Relaxed structures from a DFT study of Sn on Se's site in free-standing monolayer SnSe (puckered)

They can include metastable forms and reference structures, such as a clean host or a free molecule. Learned potentials proposed many of the starting structures, and made any amorphous part.

A slab (Se49Sn51, charge +1, net moment 1 μB), relaxed in rev-vdW-DF2:
100
Lattice="21.3365 0 0 0 21.9672 0 0 0 19" pbc="T T F"
Sn 21.28 21.877 7.533
Se 19.146 20.071 7.743
Sn 17 0.139 7.826
Sn 0.018 17.579 7.766
Se 2.176 20.095 7.848
Sn 12.78 0.111 7.925
Sn 0.008 13.238 7.926
Sn 4.276 13.24 7.95
Sn 17.066 13.243 7.924
Sn 12.802 13.256 7.937
Sn 17.055 17.633 7.861
Sn 4.29 17.661 7.922
Sn 8.539 17.675 7.93
Sn 12.781 17.666 7.916
Sn 8.522 0.106 8.008
Se 14.928 2.566 8.042
Se 19.196 2.604 8.023
Sn 12.792 4.498 7.967
Sn 17.071 4.539 7.956
Sn 0.006 8.864 8.032
Sn 8.541 8.87 8.021
Sn 12.807 8.892 8.003
Sn 17.104 8.864 7.963
Sn 8.511 13.274 7.989
Se 2.162 15.703 8.009
Se 14.915 15.716 8.032
Se 19.195 15.696 7.979
Se 14.931 20.144 8.005
Sn 4.257 0.189 8.058
Se 10.671 2.557 8.128
Sn 0.041 4.439 8.129
Sn 8.557 4.509 8.055
Se 10.654 6.943 8.127
Se 14.939 6.948 8.078
Sn 4.232 8.872 8.051
Se 2.141 11.304 8.11
Se 6.411 11.315 8.12
Se 10.64 11.294 8.075
Se 14.914 11.318 8.07
Se 19.203 11.318 8.078
Se 6.41 15.715 8.053
Se 10.654 15.738 8.06
Se 10.644 20.135 8.068
Se 6.359 20.178 8.142
Se 6.39 2.595 8.238
Sn 4.319 4.549 8.232
Se 6.309 6.83 8.163
Se 2.135 6.944 8.229
Se 19.224 6.908 8.172
Se 1.872 2.281 8.766
Sn 0.242 0.55 10.441
Sn 19.27 19.923 10.433
Se 21.318 17.92 10.477
Sn 2.078 19.875 10.537
Se 12.813 0.329 10.647
Se 17.074 0.35 10.553
Se 12.797 13.537 10.648
Se 21.329 13.538 10.633
Se 17.059 13.551 10.634
Se 4.229 17.945 10.649
Se 8.546 17.902 10.647
Se 12.834 17.936 10.628
Se 17.167 18.005 10.58
Se 8.559 0.343 10.731
Sn 19.101 2.347 10.703
Se 12.825 4.749 10.688
Se 17.083 4.716 10.7
Se 8.526 9.129 10.72
Se 12.811 9.147 10.718
Se 17.051 9.163 10.669
Se 21.319 9.162 10.742
Se 4.263 13.541 10.664
Se 8.538 13.558 10.7
Sn 2.128 15.474 10.734
Sn 14.926 15.472 10.745
Sn 19.21 15.488 10.706
Sn 14.953 19.894 10.724
Se 4.325 0.297 10.815
Sn 10.696 2.285 10.84
Sn 14.928 2.277 10.755
Se 8.562 4.749 10.772
Se 21.287 4.769 10.828
Sn 14.945 6.686 10.786
Se 4.27 9.158 10.761
Sn 2.13 11.102 10.836
Sn 6.393 11.094 10.84
Sn 10.676 11.081 10.799
Sn 14.947 11.096 10.797
Sn 19.184 11.098 10.803
Sn 6.39 15.495 10.769
Sn 10.658 15.494 10.783
Sn 6.417 19.838 10.846
Sn 10.689 19.846 10.782
Sn 6.472 2.265 10.945
Se 4.283 4.804 10.912
Sn 2.094 6.723 10.949
Sn 6.441 6.715 10.907
Sn 10.695 6.687 10.85
Sn 19.207 6.702 10.9
Sn 2.427 2.305 11.467

A slab (Se49Sn51), relaxed in rev-vdW-DF2:
100
Lattice="21.3365 0 0 0 21.9672 0 0 0 19" pbc="T T F"
Sn 0.022 21.848 7.542
Se 19.192 20.088 7.726
Sn 0.02 17.576 7.757
Se 2.19 20.058 7.842
Sn 12.801 0.121 7.93
Sn 17.038 0.167 7.879
Sn 12.786 8.871 7.948
Sn 0.014 13.235 7.91
Sn 4.28 13.228 7.922
Sn 12.78 13.244 7.892
Sn 17.063 13.225 7.89
Sn 8.516 13.263 7.922
Se 19.188 15.69 7.94
Sn 4.305 17.64 7.898
Sn 17.071 17.648 7.855
Sn 8.551 17.65 7.882
Sn 12.802 17.671 7.879
Sn 4.278 0.144 8.027
Sn 8.532 0.107 7.993
Sn 12.802 4.496 7.979
Sn 17.108 4.503 7.98
Sn 0 8.839 8.037
Sn 4.235 8.842 8.039
Sn 8.494 8.817 7.983
Sn 17.072 8.859 7.955
Se 10.653 11.325 8.014
Se 14.908 11.3 8.016
Se 19.21 11.313 8.041
Se 2.159 15.693 7.969
Se 6.432 15.705 7.993
Se 10.679 15.727 7.99
Se 14.948 15.741 7.984
Se 10.661 20.146 8.032
Se 14.947 20.157 7.989
Se 10.666 2.563 8.1
Se 14.947 2.55 8.066
Sn 8.525 4.496 8.052
Se 6.333 6.851 8.146
Se 10.63 6.893 8.095
Se 14.91 6.97 8.06
Se 2.142 11.304 8.077
Se 6.401 11.3 8.073
Se 6.386 20.155 8.089
Se 6.35 2.561 8.216
Sn 21.332 4.43 8.184
Se 2.131 6.912 8.234
Se 19.214 6.918 8.175
Se 19.187 2.587 8.274
Sn 4.167 4.414 8.258
Se 1.942 2.361 8.74
Sn 0.141 0.543 10.427
Sn 19.317 19.939 10.407
Se 21.313 17.899 10.459
Sn 2.054 19.946 10.543
Se 12.821 0.333 10.649
Se 17.074 0.297 10.6
Se 4.268 13.543 10.628
Se 17.055 13.536 10.595
Se 21.334 13.544 10.613
Se 8.544 13.552 10.628
Se 12.821 13.55 10.602
Se 4.273 17.895 10.612
Se 8.573 17.882 10.593
Se 12.834 17.926 10.587
Se 17.193 18.019 10.574
Se 8.565 0.34 10.711
Se 12.81 4.739 10.689
Se 17.005 4.797 10.681
Se 8.53 9.139 10.677
Se 4.27 9.161 10.744
Se 12.765 9.162 10.655
Se 17.044 9.175 10.657
Se 21.325 9.166 10.738
Sn 10.648 11.097 10.734
Sn 14.917 11.092 10.741
Sn 2.144 15.486 10.692
Sn 6.381 15.513 10.716
Sn 10.663 15.485 10.712
Sn 14.938 15.475 10.691
Sn 19.213 15.494 10.665
Sn 10.706 19.838 10.737
Sn 14.981 19.897 10.704
Se 4.34 0.216 10.776
Sn 10.703 2.289 10.81
Sn 14.969 2.261 10.773
Se 8.534 4.721 10.767
Sn 10.686 6.671 10.814
Sn 14.93 6.718 10.784
Sn 2.13 11.098 10.8
Sn 6.404 11.091 10.792
Sn 19.185 11.101 10.763
Sn 6.418 19.783 10.797
Sn 6.466 2.242 10.914
Se 4.278 4.78 10.913
Se 21.272 4.769 10.873
Sn 6.405 6.69 10.879
Sn 19.166 6.691 10.902
Sn 19.149 2.307 10.995
Sn 2.093 6.694 10.953
Sn 2.39 2.124 11.458

A slab (Se49Sn51, charge -1, net moment 1 μB), relaxed in rev-vdW-DF2:
100
Lattice="21.3365 0 0 0 21.9672 0 0 0 19" pbc="T T F"
Sn -0.001 21.916 7.787
Sn 8.53 13.258 7.946
Sn 12.807 13.259 7.947
Sn 0 17.621 7.918
Sn 8.527 0.097 8.029
Sn 12.81 0.097 8.03
Sn 8.52 4.479 8.046
Sn 12.817 4.479 8.046
Sn 4.259 8.84 8.022
Sn 17.077 8.841 8.022
Sn 8.537 8.859 7.98
Sn 12.8 8.859 7.98
Se 10.668 11.337 8.035
Sn 0 13.249 7.978
Sn 4.267 13.237 7.964
Sn 17.069 13.237 7.964
Se 2.139 15.707 8.043
Se 6.417 15.713 8.029
Se 10.668 15.711 8.025
Se 14.918 15.713 8.028
Se 19.198 15.708 8.043
Sn 8.537 17.649 7.951
Sn 12.799 17.649 7.952
Sn 4.279 17.654 7.983
Sn 17.058 17.655 7.983
Se 2.16 20.077 7.985
Se 19.176 20.076 7.987
Sn 4.269 0.112 8.057
Sn 17.067 0.111 8.058
Se 10.668 2.552 8.131
Sn 4.199 4.431 8.099
Sn 17.138 4.431 8.1
Se 6.409 6.94 8.11
Se 10.668 6.9 8.105
Se 14.927 6.94 8.112
Sn 0 8.823 8.058
Se 2.13 11.315 8.091
Se 6.391 11.304 8.061
Se 14.945 11.305 8.062
Se 19.207 11.315 8.091
Se 6.399 20.125 8.105
Se 10.668 20.135 8.09
Se 14.937 20.124 8.107
Se 6.384 2.532 8.175
Se 14.952 2.532 8.177
Sn 0 4.389 8.218
Se 2.123 6.904 8.201
Se 19.213 6.904 8.2
Se 2.133 2.505 8.486
Se 19.203 2.503 8.485
Se 8.528 13.527 10.647
Se 12.808 13.527 10.648
Se 0.001 17.884 10.626
Se 8.544 0.338 10.742
Se 12.792 0.338 10.743
Sn 0.001 0.37 10.694
Se 4.277 9.156 10.724
Se 8.555 9.165 10.679
Se 12.781 9.165 10.679
Se 17.059 9.156 10.724
Se 0 13.534 10.683
Se 4.27 13.531 10.668
Se 17.067 13.532 10.669
Sn 10.669 15.444 10.744
Sn 6.365 15.513 10.75
Sn 14.973 15.515 10.749
Se 4.287 17.873 10.69
Se 8.555 17.883 10.662
Se 12.781 17.883 10.663
Se 17.049 17.872 10.691
Sn 2 19.949 10.691
Sn 19.338 19.95 10.692
Se 4.321 0.255 10.781
Se 17.016 0.256 10.783
Sn 10.668 2.286 10.843
Se 8.537 4.742 10.751
Se 12.799 4.742 10.751
Se 4.322 4.798 10.78
Se 17.014 4.798 10.782
Sn 6.407 6.71 10.834
Sn 10.668 6.679 10.821
Sn 14.93 6.71 10.835
Se 0 9.154 10.758
Sn 2.136 11.083 10.808
Sn 6.42 11.086 10.78
Sn 10.669 11.126 10.757
Sn 14.917 11.086 10.781
Sn 19.2 11.084 10.807
Sn 2.144 15.48 10.76
Sn 19.193 15.479 10.76
Sn 6.384 19.801 10.815
Sn 10.668 19.828 10.791
Sn 14.953 19.801 10.817
Sn 6.401 2.246 10.88
Sn 14.935 2.245 10.882
Se 0 4.748 10.9
Sn 2.141 6.664 10.921
Sn 19.195 6.664 10.919
Sn 2.233 2.201 11.213
Sn 19.104 2.201 11.212

A slab (Se49Sn51, charge -2), relaxed in rev-vdW-DF2:
100
Lattice="21.3365 0 0 0 21.9672 0 0 0 19" pbc="T T F"
Sn 8.54 8.871 7.622
Sn 12.797 8.871 7.623
Sn 8.519 13.269 7.616
Sn 12.817 13.269 7.617
Sn 8.515 17.62 7.65
Sn 8.526 0.072 7.704
Sn 12.81 0.071 7.704
Sn 4.217 4.415 7.736
Sn 17.119 4.415 7.737
Sn 8.514 4.461 7.679
Sn 12.823 4.461 7.679
Se 6.396 6.926 7.731
Se 10.668 6.919 7.727
Se 14.941 6.926 7.731
Sn 0 8.827 7.689
Sn 4.264 8.842 7.658
Sn 17.073 8.842 7.659
Se 2.123 11.331 7.745
Se 6.364 11.314 7.708
Se 10.668 11.313 7.656
Se 14.972 11.314 7.709
Se 19.213 11.331 7.745
Sn 0 13.279 7.684
Sn 4.259 13.273 7.655
Sn 17.077 13.272 7.655
Se 6.409 15.708 7.713
Se 10.669 15.682 7.703
Se 14.927 15.708 7.713
Sn 12.822 17.621 7.65
Sn -0.001 17.701 7.746
Sn 4.208 17.725 7.738
Sn 17.128 17.725 7.738
Sn 4.234 0.035 7.759
Sn 17.103 0.036 7.76
Se 6.393 2.523 7.811
Se 10.669 2.532 7.773
Se 14.944 2.523 7.812
Sn 0.001 4.379 7.769
Se 2.121 6.902 7.794
Se 19.215 6.901 7.795
Se 2.117 15.732 7.776
Se 19.219 15.731 7.777
Se 2.148 20.085 7.825
Se 6.422 20.081 7.791
Se 10.668 20.124 7.761
Se 14.916 20.081 7.791
Se 19.188 20.086 7.826
Se 2.123 2.465 7.869
Se 19.214 2.466 7.869
Sn 0 0.129 8.363
Se 8.533 9.146 10.317
Se 12.803 9.146 10.317
Se 8.544 13.472 10.314
Se 12.792 13.471 10.315
Se 8.547 0.342 10.41
Se 12.789 0.341 10.41
Se 4.297 4.767 10.425
Se 8.544 4.751 10.376
Se 12.793 4.752 10.376
Se 17.039 4.767 10.426
Sn 10.668 6.688 10.44
Se 0 9.14 10.39
Se 4.265 9.129 10.361
Se 17.072 9.129 10.361
Sn 6.416 11.072 10.42
Sn 10.668 11.133 10.38
Sn 14.92 11.071 10.421
Se 0 13.518 10.394
Se 4.259 13.522 10.36
Se 17.077 13.522 10.361
Sn 10.668 15.391 10.415
Sn 6.344 15.525 10.433
Sn 14.993 15.525 10.434
Se 4.352 17.807 10.437
Se 16.985 17.807 10.437
Se 8.566 17.87 10.361
Se 12.771 17.871 10.361
Se 4.324 0.281 10.47
Se 17.014 0.283 10.471
Sn 6.386 2.244 10.52
Sn 14.95 2.244 10.521
Sn 10.668 2.285 10.486
Se 0.001 4.703 10.472
Sn 2.134 6.635 10.509
Sn 19.203 6.634 10.509
Sn 6.393 6.694 10.452
Sn 14.943 6.694 10.452
Sn 2.135 11.069 10.453
Sn 19.202 11.07 10.453
Sn 2.141 15.478 10.483
Sn 19.195 15.478 10.484
Se 0 17.863 10.464
Sn 6.384 19.784 10.502
Sn 10.668 19.817 10.462
Sn 14.953 19.784 10.502
Sn 2.125 2.178 10.638
Sn 19.212 2.18 10.637
Sn 1.968 19.962 10.57
Sn 19.368 19.962 10.57
Sn 0 0.219 11.384
